Relaxed structures from a DFT study of Te on Ir's site at the coherent twin boundary on (111) in Ir (Fm-3m)

They can include metastable forms and reference structures, such as a clean host or a free molecule. Learned potentials proposed many of the starting structures, and made any amorphous part.

A guest at one site (Ir191Te), relaxed in r2SCAN:
192
Lattice="8.1569 -4.7094 0 0 9.4187 0 0 0 35.5277" pbc="T T T"
Ir 5.438 -3.14 2.202
Ir 1.359 -0.783 2.202
Ir 4.079 -0.783 2.202
Ir 6.799 -0.786 2.21
Ir 0.001 1.569 2.202
Ir 2.719 1.57 2.208
Ir 5.437 1.569 2.202
Ir 1.361 3.924 2.202
Ir 4.077 3.924 2.202
Ir 6.796 3.923 2.21
Ir 0 6.279 2.202
Ir 2.719 6.281 2.21
Ir 6.8 -3.92 4.428
Ir 5.433 -1.57 4.428
Ir 8.143 -1.562 4.406
Ir 1.358 0.784 4.426
Ir 4.079 0.784 4.426
Ir 6.795 0.789 4.428
Ir 2.719 3.141 4.426
Ir 5.452 3.148 4.406
Ir 1.357 5.49 4.428
Ir 4.081 5.49 4.428
Ir 0.005 7.849 4.428
Ir 2.719 7.833 4.406
Ir 6.793 -2.352 6.633
Ir 0.004 0.002 6.644
Ir 2.719 -0.026 6.614
Ir 5.434 0.002 6.644
Ir 8.153 0.003 6.633
Ir 1.337 2.368 6.614
Ir 4.101 2.368 6.614
Ir 6.802 2.357 6.633
Ir 2.719 4.704 6.644
Ir 5.442 4.712 6.633
Ir 1.359 7.059 6.633
Ir 4.079 7.059 6.633
Ir 5.438 -3.14 8.878
Ir 8.109 -3.145 8.878
Ir 4.107 -0.824 8.878
Ir 6.806 -0.79 8.878
Te 2.719 1.57 8.878
Ir 5.486 1.564 8.878
Ir 6.789 3.919 8.878
Ir 1.34 3.969 8.878
Ir 4.098 3.969 8.878
Ir 0 6.279 8.878
Ir 2.719 6.289 8.878
Ir 1.331 8.595 8.878
Ir 6.793 -2.352 11.124
Ir 0.004 0.002 11.113
Ir 2.719 -0.026 11.143
Ir 5.434 0.002 11.113
Ir 8.153 0.003 11.124
Ir 1.337 2.368 11.143
Ir 4.101 2.368 11.143
Ir 6.802 2.357 11.124
Ir 2.719 4.704 11.113
Ir 5.442 4.712 11.124
Ir 1.359 7.059 11.124
Ir 4.079 7.059 11.124
Ir 6.8 -3.92 13.329
Ir 5.433 -1.57 13.329
Ir 1.358 0.784 13.331
Ir 4.079 0.784 13.331
Ir 6.795 0.789 13.329
Ir 2.719 3.141 13.331
Ir 1.357 5.49 13.329
Ir 4.081 5.49 13.329
Ir 0.005 7.849 13.329
Ir 8.143 -1.562 13.351
Ir 5.452 3.148 13.351
Ir 2.719 7.833 13.351
Ir 6.799 -0.786 15.547
Ir 2.719 1.57 15.549
Ir 6.796 3.923 15.547
Ir 2.719 6.281 15.547
Ir 5.438 -3.14 15.555
Ir 1.359 -0.783 15.555
Ir 4.079 -0.783 15.555
Ir 0.001 1.569 15.555
Ir 5.437 1.569 15.555
Ir 1.361 3.924 15.555
Ir 4.077 3.924 15.555
Ir 0 6.279 15.555
Ir 6.796 -2.354 17.773
Ir 2.719 0 17.77
Ir 5.439 -0.001 17.768
Ir 8.156 0.001 17.773
Ir 1.36 2.355 17.77
Ir 4.078 2.355 17.77
Ir 6.798 2.356 17.773
Ir 2.719 4.711 17.768
Ir 5.439 4.71 17.773
Ir 8.155 4.708 17.768
Ir 1.36 7.063 17.773
Ir 4.078 7.063 17.773
Ir 6.798 -3.924 19.988
Ir 2.719 -1.569 19.989
Ir 5.438 -1.57 19.988
Ir 1.361 0.786 19.989
Ir 4.077 0.786 19.989
Ir 6.797 0.785 19.988
Ir 0 3.139 19.989
Ir 2.719 3.138 19.989
Ir 5.438 3.139 19.989
Ir 1.359 5.494 19.988
Ir 4.079 5.494 19.988
Ir 0 7.849 19.988
Ir 5.438 -3.14 22.21
Ir 1.359 -0.785 22.209
Ir 4.079 -0.785 22.209
Ir 6.797 -0.785 22.208
Ir 0 1.57 22.209
Ir 2.719 1.57 22.211
Ir 5.438 1.57 22.209
Ir 1.359 3.925 22.209
Ir 4.079 3.925 22.209
Ir 6.798 3.925 22.208
Ir 0 6.279 22.21
Ir 2.719 6.278 22.208
Ir 4.078 -2.355 24.416
Ir 6.797 -2.355 24.416
Ir -0.001 0 24.416
Ir 2.719 0 24.415
Ir 5.438 0 24.416
Ir 1.36 2.355 24.415
Ir 4.078 2.355 24.415
Ir 6.797 2.355 24.416
Ir 0 4.709 24.416
Ir 2.719 4.71 24.416
Ir 5.438 4.709 24.416
Ir 1.36 7.064 24.416
Ir 6.797 -3.924 26.642
Ir 2.719 -1.57 26.642
Ir 5.438 -1.57 26.642
Ir 1.36 0.785 26.642
Ir 4.078 0.785 26.642
Ir 6.798 0.785 26.642
Ir 0 3.14 26.642
Ir 2.719 3.139 26.642
Ir 5.438 3.14 26.642
Ir 1.359 5.495 26.642
Ir 4.079 5.495 26.642
Ir 0 7.849 26.642
Ir 4.078 -2.355 28.869
Ir 6.797 -2.355 28.869
Ir -0.001 0 28.869
Ir 2.719 0 28.869
Ir 5.438 0 28.869
Ir 1.36 2.355 28.869
Ir 4.078 2.355 28.869
Ir 6.797 2.355 28.869
Ir 0 4.709 28.869
Ir 2.719 4.71 28.869
Ir 5.438 4.709 28.869
Ir 1.36 7.064 28.869
Ir 5.438 -3.14 31.075
Ir 1.359 -0.785 31.075
Ir 4.079 -0.785 31.075
Ir 6.797 -0.785 31.076
Ir 0 1.57 31.075
Ir 2.719 1.57 31.074
Ir 5.438 1.57 31.075
Ir 1.359 3.925 31.075
Ir 4.079 3.925 31.075
Ir 6.798 3.925 31.076
Ir 0 6.279 31.075
Ir 2.719 6.278 31.076
Ir 6.798 -3.924 33.297
Ir 2.719 -1.569 33.296
Ir 5.438 -1.57 33.297
Ir 1.361 0.786 33.295
Ir 4.077 0.786 33.295
Ir 6.797 0.785 33.297
Ir 0 3.139 33.296
Ir 2.719 3.138 33.295
Ir 5.438 3.139 33.296
Ir 1.359 5.494 33.297
Ir 4.079 5.494 33.297
Ir 0 7.849 33.297
Ir 6.796 -2.354 35.512
Ir 2.719 0 35.514
Ir 5.439 -0.001 35.516
Ir 8.156 0.001 35.512
Ir 1.36 2.355 35.514
Ir 4.078 2.355 35.514
Ir 6.798 2.356 35.512
Ir 2.719 4.711 35.516
Ir 5.439 4.71 35.512
Ir 8.155 4.708 35.516
Ir 1.36 7.063 35.512
Ir 4.078 7.063 35.512

A guest at one site (Ir191Te), relaxed in r2SCAN:
192
Lattice="8.1569 -4.7094 0 0 9.4187 0 0 0 35.5277" pbc="T T T"
Ir 5.427 -3.133 2.186
Ir 1.36 -0.785 2.199
Ir 4.076 -0.782 2.206
Ir 6.796 -0.788 2.206
Ir 0 1.571 2.199
Ir 2.73 1.576 2.186
Ir 5.442 1.57 2.206
Ir 1.361 3.921 2.206
Ir 4.081 3.928 2.206
Ir 6.796 3.924 2.199
Ir 0 6.267 2.186
Ir 2.715 6.28 2.206
Ir 6.774 -3.911 4.391
Ir 2.714 -1.567 4.434
Ir 5.433 -1.566 4.426
Ir 1.383 0.799 4.391
Ir 4.085 0.787 4.426
Ir 6.796 0.779 4.426
Ir 0 3.134 4.434
Ir 2.724 3.144 4.426
Ir 5.442 3.142 4.434
Ir 1.361 5.488 4.426
Ir 4.072 5.496 4.426
Ir 0 7.822 4.391
Ir 4.08 -2.355 6.647
Ir 6.778 -2.323 6.646
Ir 2.756 0.001 6.646
Ir 5.438 0 6.645
Ir 6.78 2.323 6.646
Ir 1.379 2.386 6.646
Ir 4.077 2.354 6.647
Ir 0 4.711 6.647
Ir 2.719 4.709 6.645
Ir 5.401 4.71 6.646
Ir 1.377 7.032 6.646
Te 0 0 6.679
Ir 5.446 -3.144 8.888
Ir 1.396 -0.806 8.924
Ir 4.083 -0.784 8.889
Ir 6.794 -0.781 8.889
Ir 0 1.612 8.924
Ir 2.711 1.565 8.888
Ir 5.436 1.565 8.889
Ir 1.363 3.928 8.889
Ir 4.073 3.926 8.889
Ir 6.761 3.903 8.924
Ir 0 6.289 8.888
Ir 2.72 6.274 8.889
Ir 4.077 -2.354 11.124
Ir 6.79 -2.354 11.129
Ir 0 0 11.118
Ir 2.723 0.006 11.129
Ir 5.438 0 11.12
Ir 6.8 2.348 11.129
Ir 1.367 2.356 11.129
Ir 4.08 2.356 11.124
Ir 0 4.707 11.124
Ir 2.719 4.709 11.12
Ir 5.434 4.715 11.129
Ir 1.357 7.057 11.129
Ir 6.798 -3.925 13.328
Ir 2.72 -1.571 13.331
Ir 5.438 -1.57 13.33
Ir 1.359 0.785 13.328
Ir 4.079 0.785 13.33
Ir 6.797 0.785 13.33
Ir 0 3.141 13.331
Ir 2.719 3.14 13.33
Ir 5.437 3.139 13.331
Ir 1.36 5.494 13.33
Ir 4.078 5.494 13.33
Ir 0 7.849 13.328
Ir 1.36 -0.785 15.549
Ir 0 1.57 15.549
Ir 6.797 3.924 15.549
Ir 5.437 -3.139 15.552
Ir 4.079 -0.785 15.551
Ir 6.797 -0.785 15.551
Ir 2.72 1.57 15.552
Ir 5.438 1.569 15.551
Ir 1.36 3.925 15.551
Ir 4.078 3.925 15.551
Ir 0 6.278 15.552
Ir 2.719 6.279 15.551
Ir 4.079 -2.355 17.768
Ir 6.797 -2.356 17.769
Ir 0 0 17.769
Ir 2.718 0 17.769
Ir 5.438 0 17.767
Ir 1.359 2.354 17.769
Ir 4.078 2.354 17.768
Ir 6.798 2.355 17.769
Ir 0 4.71 17.768
Ir 2.719 4.709 17.767
Ir 5.439 4.71 17.769
Ir 1.359 7.065 17.769
Ir 6.797 -3.924 19.986
Ir 2.719 -1.57 19.986
Ir 5.438 -1.569 19.986
Ir 1.36 0.785 19.986
Ir 4.079 0.785 19.986
Ir 6.797 0.785 19.986
Ir 0 3.14 19.986
Ir 2.719 3.14 19.986
Ir 5.438 3.139 19.986
Ir 1.36 5.494 19.986
Ir 4.078 5.494 19.986
Ir 0 7.849 19.986
Ir 5.438 -3.14 22.207
Ir 1.359 -0.784 22.207
Ir 4.079 -0.785 22.207
Ir 6.798 -0.785 22.207
Ir 0 1.569 22.207
Ir 2.719 1.57 22.207
Ir 5.438 1.57 22.207
Ir 1.359 3.925 22.207
Ir 4.078 3.924 22.207
Ir 6.798 3.925 22.207
Ir 0 6.279 22.207
Ir 2.719 6.279 22.207
Ir 4.079 -2.355 24.413
Ir 6.797 -2.354 24.413
Ir 0 0 24.413
Ir 2.719 0 24.413
Ir 5.438 0 24.413
Ir 1.36 2.355 24.413
Ir 4.078 2.355 24.413
Ir 6.797 2.354 24.413
Ir 0 4.709 24.413
Ir 2.719 4.709 24.413
Ir 5.438 4.709 24.413
Ir 1.36 7.064 24.413
Ir 6.798 -3.925 26.64
Ir 2.719 -1.57 26.64
Ir 5.438 -1.57 26.64
Ir 1.359 0.785 26.64
Ir 4.078 0.785 26.64
Ir 6.798 0.785 26.64
Ir 0 3.14 26.64
Ir 2.719 3.139 26.64
Ir 5.438 3.139 26.64
Ir 1.359 5.495 26.64
Ir 4.079 5.494 26.64
Ir 0 7.85 26.64
Ir 4.078 -2.354 28.867
Ir 6.797 -2.354 28.866
Ir 0 0 28.866
Ir 2.72 0 28.866
Ir 5.438 0 28.866
Ir 1.36 2.355 28.866
Ir 4.079 2.355 28.867
Ir 6.797 2.354 28.866
Ir 0 4.708 28.867
Ir 2.719 4.709 28.866
Ir 5.437 4.709 28.866
Ir 1.36 7.064 28.866
Ir 5.438 -3.14 31.072
Ir 1.358 -0.784 31.071
Ir 4.078 -0.785 31.074
Ir 6.797 -0.785 31.074
Ir 0 1.568 31.071
Ir 2.719 1.57 31.072
Ir 5.438 1.57 31.074
Ir 1.359 3.924 31.074
Ir 4.079 3.925 31.074
Ir 6.799 3.925 31.071
Ir 0 6.28 31.072
Ir 2.719 6.279 31.074
Ir 6.797 -3.924 33.293
Ir 2.72 -1.57 33.296
Ir 5.437 -1.57 33.292
Ir 1.359 0.785 33.293
Ir 4.079 0.786 33.292
Ir 6.798 0.784 33.292
Ir 0 3.141 33.296
Ir 2.72 3.14 33.292
Ir 5.437 3.139 33.296
Ir 1.359 5.493 33.292
Ir 4.078 5.495 33.292
Ir 0 7.849 33.293
Ir 4.08 -2.356 35.518
Ir 6.798 -2.354 35.507
Ir 0 0 35.513
Ir 2.719 -0.001 35.507
Ir 5.438 0 35.511
Ir 1.359 2.355 35.507
Ir 4.077 2.354 35.518
Ir 6.797 2.355 35.507
Ir 0 4.711 35.518
Ir 2.719 4.709 35.511
Ir 5.438 4.708 35.507
Ir 1.36 7.065 35.507

A guest at one site (Ir191Te), relaxed in r2SCAN:
192
Lattice="8.1569 -4.7094 0 0 9.4187 0 0 0 35.5277" pbc="T T T"
Ir 5.433 -3.137 2.207
Ir 8.134 -3.126 2.167
Ir 4.075 -0.783 2.211
Ir 6.793 -0.781 2.207
Ir 2.742 1.583 2.167
Ir 5.443 1.572 2.207
Ir 1.359 3.921 2.211
Ir 4.083 3.928 2.207
Ir 6.8 3.926 2.211
Ir -0.001 6.273 2.207
Ir 2.72 6.273 2.207
Ir 1.359 8.607 2.167
Ir 5.437 -1.569 4.441
Ir 8.139 -1.539 4.44
Te 1.359 0.785 4.435
Ir 4.114 0.785 4.44
Ir 6.797 0.785 4.441
Ir 5.438 3.14 4.441
Ir 8.139 3.108 4.44
Ir 2.737 3.17 4.44
Ir 1.359 5.494 4.441
Ir 4.078 5.494 4.441
Ir 6.761 5.495 4.44
Ir 2.737 7.818 4.44
Ir 6.802 -2.357 6.653
Ir 2.738 -0.011 6.696
Ir 5.444 -0.002 6.659
Ir 8.156 0.006 6.659
Ir 1.359 2.377 6.696
Ir 4.074 2.352 6.653
Ir 6.792 2.351 6.659
Ir 2.72 4.716 6.659
Ir 5.432 4.707 6.659
Ir 8.138 4.698 6.696
Ir 1.359 7.069 6.653
Ir 4.084 7.06 6.659
Ir 8.155 -3.139 8.897
Ir 4.086 -0.789 8.91
Ir 6.802 -0.785 8.887
Ir 2.721 1.571 8.897
Ir 5.436 1.566 8.887
Ir 8.154 1.574 8.887
Ir 1.359 3.933 8.91
Ir 4.074 3.925 8.887
Ir 6.79 3.92 8.91
Ir 2.722 6.283 8.887
Ir 5.44 6.275 8.887
Ir 1.359 8.632 8.897
Ir 4.081 -2.355 11.12
Ir 6.798 -2.355 11.12
Ir 2.72 -0.001 11.122
Ir 5.44 -0.002 11.12
Ir 1.359 2.356 11.122
Ir 4.078 2.355 11.12
Ir 6.795 2.354 11.12
Ir 0.001 4.712 11.12
Ir 2.718 4.712 11.12
Ir 5.436 4.707 11.12
Ir 8.156 4.709 11.122
Ir 1.359 7.064 11.12
Ir 6.797 -3.924 13.328
Ir 2.719 -1.57 13.328
Ir 5.438 -1.57 13.328
Ir 1.359 0.785 13.327
Ir 4.079 0.785 13.328
Ir 6.797 0.785 13.322
Ir 0 3.14 13.328
Ir 2.719 3.14 13.328
Ir 5.438 3.14 13.328
Ir 1.359 5.494 13.328
Ir 4.078 5.494 13.322
Ir 0 7.848 13.328
Ir 5.439 -3.139 15.548
Ir 1.359 -0.785 15.548
Ir 4.079 -0.785 15.548
Ir 6.797 -0.786 15.548
Ir 0 1.57 15.548
Ir 2.719 1.57 15.548
Ir 5.437 1.57 15.548
Ir 1.359 3.925 15.548
Ir 4.078 3.924 15.548
Ir 6.797 3.924 15.548
Ir 0.001 6.28 15.548
Ir 2.718 6.28 15.548
Ir 4.079 -2.355 17.765
Ir 6.797 -2.355 17.766
Ir 0 0 17.765
Ir 2.719 0 17.765
Ir 5.438 0 17.765
Ir 1.359 2.355 17.765
Ir 4.078 2.355 17.766
Ir 6.797 2.354 17.765
Ir 0 4.71 17.765
Ir 2.719 4.71 17.765
Ir 5.438 4.709 17.765
Ir 1.359 7.064 17.766
Ir 6.798 -3.924 19.983
Ir 2.719 -1.57 19.983
Ir 5.438 -1.57 19.984
Ir 1.359 0.785 19.984
Ir 4.078 0.785 19.983
Ir 6.797 0.785 19.983
Ir 0 3.139 19.983
Ir 2.719 3.139 19.983
Ir 5.438 3.14 19.984
Ir 1.359 5.494 19.984
Ir 4.078 5.494 19.983
Ir 0 7.849 19.983
Ir 5.438 -3.14 22.204
Ir 1.359 -0.785 22.204
Ir 4.079 -0.785 22.204
Ir 6.797 -0.785 22.204
Ir 0 1.57 22.204
Ir 2.719 1.57 22.204
Ir 5.438 1.57 22.204
Ir 1.359 3.925 22.204
Ir 4.078 3.924 22.204
Ir 6.797 3.924 22.204
Ir 0 6.279 22.204
Ir 2.719 6.279 22.204
Ir 4.079 -2.355 24.411
Ir 6.797 -2.354 24.41
Ir 0.001 0 24.41
Ir 2.718 0 24.41
Ir 5.438 0 24.411
Ir 1.359 2.354 24.41
Ir 4.079 2.355 24.41
Ir 6.797 2.355 24.411
Ir 0 4.709 24.411
Ir 2.719 4.709 24.411
Ir 5.438 4.709 24.411
Ir 1.359 7.063 24.41
Ir 6.797 -3.924 26.637
Ir 2.719 -1.57 26.637
Ir 5.437 -1.57 26.639
Ir 1.359 0.785 26.637
Ir 4.079 0.785 26.637
Ir 6.797 0.785 26.637
Ir 0 3.14 26.637
Ir 2.719 3.14 26.637
Ir 5.438 3.14 26.639
Ir 1.359 5.494 26.639
Ir 4.078 5.494 26.637
Ir 0 7.848 26.637
Ir 4.078 -2.354 28.865
Ir 6.798 -2.355 28.863
Ir 0.001 0.001 28.863
Ir 2.718 0.001 28.863
Ir 5.437 0 28.865
Ir 1.359 2.354 28.863
Ir 4.078 2.355 28.863
Ir 6.797 2.355 28.865
Ir 0 4.709 28.865
Ir 2.719 4.709 28.865
Ir 5.438 4.709 28.865
Ir 1.359 7.064 28.863
Ir 5.437 -3.138 31.07
Ir 1.359 -0.785 31.07
Ir 4.08 -0.786 31.073
Ir 6.796 -0.785 31.07
Ir 0 1.57 31.07
Ir 2.719 1.57 31.07
Ir 5.439 1.571 31.07
Ir 1.359 3.926 31.073
Ir 4.08 3.925 31.07
Ir 6.796 3.924 31.073
Ir 0 6.278 31.07
Ir 2.718 6.278 31.07
Ir 6.797 -3.925 33.288
Ir 2.72 -1.569 33.288
Ir 5.439 -1.571 33.298
Ir 1.359 0.785 33.293
Ir 4.078 0.784 33.288
Ir 6.797 0.785 33.292
Ir 0.001 3.14 33.288
Ir 2.718 3.14 33.288
Ir 5.436 3.139 33.298
Ir 1.359 5.496 33.298
Ir 4.078 5.494 33.292
Ir -0.001 7.849 33.288
Ir 6.786 -2.348 35.494
Ir 2.721 -0.001 35.505
Ir 5.436 0.003 35.515
Ir 8.155 -0.003 35.515
Ir 1.359 2.357 35.505
Ir 4.09 2.361 35.494
Ir 6.801 2.355 35.515
Ir 2.721 4.706 35.515
Ir 5.44 4.713 35.515
Ir 8.155 4.708 35.505
Ir 1.359 7.051 35.494
Ir 4.074 7.064 35.515

A guest at one site (Ir191Te), relaxed in r2SCAN:
192
Lattice="8.1569 -4.7094 0 0 9.4187 0 0 0 35.5277" pbc="T T T"
Ir 5.438 -3.14 2.216
Ir 8.12 -3.14 2.217
Ir 4.097 -0.816 2.217
Ir 6.798 -0.785 2.217
Te 2.719 1.57 2.212
Ir 5.475 1.569 2.217
Ir 6.797 3.924 2.217
Ir 1.342 3.957 2.217
Ir 4.096 3.957 2.217
Ir 0 6.279 2.216
Ir 2.719 6.28 2.217
Ir 1.34 8.602 2.217
Ir 2.719 -1.565 4.445
Ir 0.004 3.137 4.445
Ir 5.434 3.137 4.445
Ir 5.442 -1.573 4.451
Ir 1.337 0.772 4.49
Ir 4.101 0.772 4.49
Ir 6.802 0.783 4.451
Ir 8.153 3.137 4.451
Ir 2.719 3.166 4.49
Ir 1.359 5.499 4.451
Ir 4.079 5.499 4.451
Ir 6.793 5.492 4.451
Ir 4.08 -2.351 6.658
Ir 6.799 -2.358 6.658
Ir 2.719 -0.002 6.669
Ir 5.45 -0.007 6.678
Ir 1.358 2.356 6.669
Ir 4.08 2.356 6.669
Ir 6.795 2.352 6.658
Ir 0.004 4.709 6.658
Ir 2.719 4.724 6.678
Ir 5.434 4.709 6.658
Ir 8.144 4.702 6.678
Ir 1.358 7.067 6.658
Ir 5.438 -3.14 8.889
Ir 1.359 -0.786 8.895
Ir 4.079 -0.786 8.895
Ir 6.794 -0.783 8.884
Ir -0.001 1.57 8.895
Ir 2.719 1.57 8.889
Ir 5.439 1.57 8.895
Ir 1.359 3.925 8.895
Ir 4.079 3.925 8.895
Ir 6.8 3.926 8.884
Ir 0 6.279 8.889
Ir 2.719 6.276 8.884
Ir 6.797 -2.353 11.116
Ir -0.001 0 11.12
Ir 2.719 0 11.118
Ir 5.439 0 11.12
Ir 8.155 0 11.116
Ir 1.359 2.355 11.118
Ir 4.079 2.355 11.118
Ir 6.798 2.356 11.116
Ir 2.719 4.71 11.12
Ir 5.44 4.709 11.116
Ir 1.361 7.063 11.116
Ir 4.077 7.063 11.116
Ir 6.797 -3.925 13.325
Ir 2.719 -1.57 13.324
Ir 5.439 -1.57 13.325
Ir 1.359 0.785 13.324
Ir 4.079 0.785 13.324
Ir 6.798 0.784 13.325
Ir 0 3.14 13.324
Ir 2.719 3.14 13.324
Ir 5.438 3.14 13.324
Ir 1.36 5.495 13.325
Ir 4.078 5.495 13.325
Ir -0.001 7.849 13.325
Ir 5.438 -3.14 15.545
Ir 1.36 -0.785 15.545
Ir 4.078 -0.785 15.545
Ir 6.797 -0.785 15.544
Ir 0 1.57 15.545
Ir 2.719 1.57 15.544
Ir 5.438 1.57 15.545
Ir 1.359 3.924 15.545
Ir 4.079 3.924 15.545
Ir 6.798 3.925 15.544
Ir 0 6.279 15.545
Ir 2.719 6.279 15.544
Ir 4.078 -2.355 17.763
Ir 6.798 -2.354 17.763
Ir 0 0 17.763
Ir 2.719 0 17.763
Ir 5.438 0 17.763
Ir 1.36 2.355 17.763
Ir 4.078 2.355 17.763
Ir 6.797 2.355 17.763
Ir 0 4.709 17.763
Ir 2.719 4.709 17.763
Ir 5.438 4.709 17.763
Ir 1.36 7.064 17.763
Ir 6.797 -3.925 19.981
Ir 2.719 -1.57 19.981
Ir 5.438 -1.57 19.981
Ir 1.359 0.785 19.98
Ir 4.079 0.785 19.98
Ir 6.797 0.784 19.981
Ir 0 3.14 19.981
Ir 2.719 3.14 19.98
Ir 5.438 3.14 19.981
Ir 1.36 5.495 19.981
Ir 4.078 5.495 19.981
Ir 0 7.849 19.981
Ir 5.438 -3.14 22.201
Ir 1.36 -0.785 22.201
Ir 4.078 -0.785 22.201
Ir 6.797 -0.785 22.202
Ir 0 1.57 22.201
Ir 2.719 1.57 22.201
Ir 5.438 1.57 22.201
Ir 1.359 3.924 22.201
Ir 4.079 3.924 22.201
Ir 6.797 3.924 22.202
Ir 0 6.279 22.201
Ir 2.719 6.279 22.202
Ir 4.078 -2.355 24.408
Ir 6.797 -2.355 24.408
Ir 0 0 24.408
Ir 2.719 0 24.407
Ir 5.438 0 24.408
Ir 1.36 2.355 24.407
Ir 4.078 2.355 24.407
Ir 6.798 2.355 24.408
Ir 0 4.709 24.408
Ir 2.719 4.71 24.408
Ir 5.438 4.709 24.408
Ir 1.359 7.064 24.408
Ir 6.798 -3.925 26.636
Ir 2.719 -1.569 26.634
Ir 5.438 -1.569 26.636
Ir 1.36 0.785 26.633
Ir 4.077 0.785 26.633
Ir 6.797 0.785 26.636
Ir 0.001 3.139 26.634
Ir 2.719 3.139 26.633
Ir 5.437 3.139 26.634
Ir 1.36 5.494 26.636
Ir 4.078 5.494 26.636
Ir 0 7.849 26.636
Ir 6.796 -2.354 28.861
Ir 2.719 0 28.861
Ir 5.44 -0.001 28.864
Ir 8.156 0 28.861
Ir 1.36 2.355 28.861
Ir 4.078 2.355 28.861
Ir 6.798 2.356 28.861
Ir 2.719 4.712 28.864
Ir 5.439 4.71 28.861
Ir 8.155 4.708 28.864
Ir 1.36 7.063 28.861
Ir 4.078 7.063 28.861
Ir 5.438 -3.14 31.069
Ir 1.359 -0.784 31.064
Ir 4.079 -0.784 31.064
Ir 6.799 -0.786 31.075
Ir 0 1.569 31.064
Ir 2.719 1.57 31.069
Ir 5.438 1.569 31.064
Ir 1.36 3.925 31.064
Ir 4.078 3.925 31.064
Ir 6.796 3.923 31.075
Ir 0 6.279 31.069
Ir 2.719 6.281 31.075
Ir 6.8 -3.921 33.295
Ir 5.434 -1.569 33.295
Ir 8.146 -1.563 33.274
Ir 1.358 0.784 33.285
Ir 4.08 0.784 33.285
Ir 6.795 0.788 33.295
Ir 2.719 3.141 33.285
Ir 5.449 3.146 33.274
Ir 1.358 5.491 33.295
Ir 4.08 5.491 33.295
Ir 0.004 7.849 33.295
Ir 2.719 7.836 33.274
Ir 6.792 -2.352 35.514
Ir 0.004 0.002 35.519
Ir 2.719 -0.027 35.475
Ir 5.434 0.002 35.519
Ir 8.152 0.003 35.514
Ir 1.336 2.368 35.475
Ir 4.102 2.368 35.475
Ir 6.803 2.357 35.514
Ir 2.719 4.705 35.519
Ir 5.443 4.713 35.514
Ir 1.359 7.058 35.514
Ir 4.079 7.058 35.514
